Relaxed structures: R-3m CdCN2(01-12) on Fm-3m SrO(100)

3 cells of CdCN2(01-12) on 4 of SrO(100), with [01-1-1] along [001]; the film is strained by −2.4% and −2.8% in the plane and +3.3% along its normal. The learned potential PET-MAD placed the film on the substrate, for up to three pairs of terminations. DFT then relaxed up to 6 Å on each side of the interface, with the rest of the substrate held and the rest of the film rigid, and the same atoms of each slab alone.

The interface (21 C, 21 Cd, 42 N, 28 O and 28 Sr atoms), relaxed in r2SCAN+rVV10:
140
Lattice="3.6408 3.6408 0 -7.2816 7.2816 0 0 0 50.4" pbc="T T F"
Sr 0 0 7.004
Sr -3.641 3.641 7.004
Sr 0 3.641 7.004
Sr -3.641 7.282 7.004
O -1.822 5.457 7.075
O 1.819 5.457 7.075
O -5.462 9.098 7.075
O -1.821 9.098 7.075
O -0.001 0.001 9.555
Sr -1.82 1.822 9.554
Sr 1.821 1.822 9.554
O -3.642 3.642 9.555
O -0.001 3.642 9.555
Sr -5.461 5.463 9.554
Sr -1.82 5.463 9.554
O -3.642 7.283 9.555
Sr 0 0 12.135
O -1.82 1.82 12.135
O 1.82 1.82 12.135
Sr -3.641 3.641 12.135
Sr 0 3.641 12.135
O -5.461 5.461 12.135
O -1.82 5.461 12.135
Sr -3.641 7.282 12.135
O 0 0 14.71
Sr -1.82 1.82 14.71
Sr 1.82 1.82 14.71
O -3.641 3.641 14.71
O 0 3.641 14.71
Sr -5.461 5.461 14.71
Sr -1.82 5.461 14.71
O -3.641 7.282 14.71
Sr 0 0 17.284
O -1.82 1.82 17.284
O 1.82 1.82 17.284
Sr -3.641 3.641 17.284
Sr 0 3.641 17.284
O -5.461 5.461 17.284
O -1.82 5.461 17.284
Sr -3.641 7.282 17.284
Sr -1.822 1.835 19.847
Sr -5.447 5.459 19.846
O -0.01 7.271 19.846
Sr 1.807 1.806 19.865
O 0.039 3.627 19.876
O 3.621 3.621 19.928
Sr -1.825 5.457 19.851
O -3.654 7.32 19.875
O -1.769 1.882 22.247
O -5.399 5.512 22.246
O -1.849 5.433 22.325
Sr -0.011 3.693 22.395
Sr -3.588 7.27 22.393
Sr 3.604 3.603 22.475
Sr -0.007 7.274 22.451
O -5.537 9.023 22.669
N 1.528 4.029 24.929
N -3.238 8.79 24.928
Cd -5.533 9.015 24.95
N -0.755 6.508 25.129
C 2.336 4.815 25.398
C -2.452 9.599 25.396
C -3.61 3.653 25.621
Cd -0.569 4.273 25.685
Cd -2.992 6.693 25.68
N -5.312 6.802 25.847
N -0.461 1.955 25.85
N -2.799 4.465 26.081
N -5.196 9.348 27.738
N -0.333 4.46 27.937
N -2.804 6.929 27.934
Cd -0.137 2.178 28.309
Cd -5.086 7.126 28.308
C -4.439 10.105 28.324
Cd -2.596 4.67 28.448
C 0.459 5.252 28.435
C -2.013 7.721 28.433
N -2.395 2.404 28.93
N -4.861 4.867 28.929
N -3.667 10.878 28.901
N 0.147 2.516 30.721
N -2.28 4.943 30.721
N -4.708 7.37 30.721
Cd 0.281 0.289 31.273
Cd -2.146 2.716 31.273
C 0.887 3.323 31.274
Cd -4.573 5.143 31.273
C -1.54 5.75 31.274
C -3.967 8.177 31.274
N 1.629 4.128 31.826
N -0.798 6.555 31.826
N -3.225 8.982 31.826
N -1.884 2.912 33.636
N -4.311 5.339 33.636
N -6.739 7.766 33.636
C 1.283 1.292 34.188
C -1.144 3.719 34.188
Cd 1.891 4.326 34.188
C -3.571 6.146 34.188
Cd -0.536 6.753 34.188
Cd -2.963 9.18 34.188
N 2.026 2.097 34.741
N -0.402 4.524 34.741
N -2.829 6.951 34.741
N 2.153 4.522 36.55
N -0.274 6.949 36.55
N -2.701 9.376 36.55
C -0.747 1.688 37.103
Cd 2.288 2.295 37.102
C -3.175 4.115 37.103
Cd -0.14 4.722 37.102
C -5.602 6.543 37.103
Cd -2.567 7.149 37.102
N -0.005 2.493 37.655
N -2.433 4.921 37.655
N -4.86 7.348 37.655
N 2.553 2.584 39.445
N 0.126 5.011 39.445
N -2.301 7.439 39.445
Cd 0.313 2.773 40.019
C 3.337 3.372 39.959
Cd -2.114 5.2 40.019
C 0.91 5.799 39.959
Cd -4.541 7.627 40.019
C -1.518 8.226 39.959
N 0.478 0.515 40.475
N -1.949 2.942 40.475
N -4.376 5.37 40.475
N 0.513 2.973 42.448
N -1.914 5.4 42.448
N -4.341 7.827 42.448
Cd 0.665 0.698 42.81
Cd -1.762 3.125 42.81
Cd -4.189 5.552 42.81
C 1.328 3.787 42.903
C -1.099 6.214 42.903
C -3.526 8.641 42.903
N 2.128 4.587 43.346
N -0.299 7.014 43.346
N -2.726 9.441 43.346

The strained slab of R-3m CdCN2(01-12) alone (21 C, 21 Cd and 42 N atoms), relaxed in r2SCAN+rVV10:
84
Lattice="3.6408 3.6408 0 -7.2816 7.2816 0 0 0 32" pbc="T T F"
N 1.618 4.022 6.814
N -0.809 6.449 6.814
N -3.236 8.876 6.814
C 2.412 4.816 7.282
C -0.015 7.244 7.282
C -2.442 9.671 7.282
Cd -0.564 4.267 7.371
Cd -2.992 6.694 7.371
Cd -5.419 9.121 7.371
N -0.419 1.986 7.756
N -2.846 4.413 7.756
N -5.273 6.84 7.756
N -0.37 4.46 9.691
N -2.798 6.888 9.691
N -5.225 9.315 9.691
Cd -0.204 2.2 10.171
Cd -2.631 4.628 10.171
C 0.41 5.241 10.222
Cd -5.059 7.055 10.171
C -2.017 7.668 10.222
C -4.444 10.095 10.222
N 1.192 6.024 10.747
N -1.235 8.451 10.747
N -3.662 10.878 10.747
N 0.115 2.478 12.536
N -2.312 4.906 12.536
N -4.739 7.333 12.536
Cd 0.25 0.251 13.088
Cd -2.177 2.679 13.088
C 0.856 3.286 13.088
Cd -4.604 5.106 13.088
C -1.571 5.713 13.088
C -3.999 8.14 13.088
N 1.598 4.091 13.641
N -0.829 6.518 13.641
N -3.256 8.945 13.641
N -1.915 2.875 15.45
N -4.343 5.302 15.45
N -6.77 7.729 15.45
C 1.252 1.255 16.003
C -1.175 3.682 16.003
Cd 1.86 4.289 16.003
C -3.602 6.109 16.003
Cd -0.567 6.716 16.003
Cd -2.994 9.143 16.003
N 1.994 2.06 16.555
N -0.433 4.487 16.555
N -2.86 6.914 16.555
N 2.122 4.485 18.365
N -0.306 6.912 18.365
N -2.733 9.339 18.365
C -0.779 1.651 18.918
Cd 2.256 2.258 18.917
C -3.206 4.078 18.918
Cd -0.171 4.685 18.917
C -5.633 6.505 18.918
Cd -2.598 7.112 18.917
N -0.037 2.456 19.47
N -2.464 4.883 19.47
N -4.891 7.311 19.47
N 2.522 2.547 21.259
N 0.095 4.974 21.259
N -2.332 7.401 21.259
Cd 0.282 2.735 21.834
C 3.306 3.334 21.774
Cd -2.146 5.163 21.834
C 0.878 5.761 21.774
Cd -4.573 7.59 21.834
C -1.549 8.189 21.774
N 0.447 0.478 22.29
N -1.98 2.905 22.29
N -4.407 5.332 22.29
N 0.482 2.936 24.263
N -1.945 5.363 24.263
N -4.372 7.79 24.263
Cd 0.634 0.66 24.625
Cd -1.794 3.088 24.625
Cd -4.221 5.515 24.625
C 1.297 3.75 24.718
C -1.13 6.177 24.718
C -3.558 8.604 24.718
N 2.097 4.549 25.16
N -0.33 6.976 25.16
N -2.758 9.404 25.16
